Relaxed surfaces of NiZr2Te4 (P-3m1)

Miller indices refer to the conventional cell with roughly a = 3.9 Å, c = 13.3 Å. A slab's termination, or an adsorbate's site, needn't be the most stable one. Unless it was free, the lattice is the bulk crystal's, which may come from another functional.

A (0001) slab (1 Ni, 4 Te and 2 Zr atoms, net moment 0.1 μB), relaxed in r2SCAN+rVV10:
7
Lattice="3.8876 0 0 -1.9438 3.3668 0 0 0 25.3401" pbc="T T F"
Te 1.944 1.122 7.494
Zr 0 0 9.323
Te 1.944 1.122 11.24
Ni 0 0 12.67
Te 0 2.245 14.1
Zr 0 0 16.017
Te 0 2.245 17.846
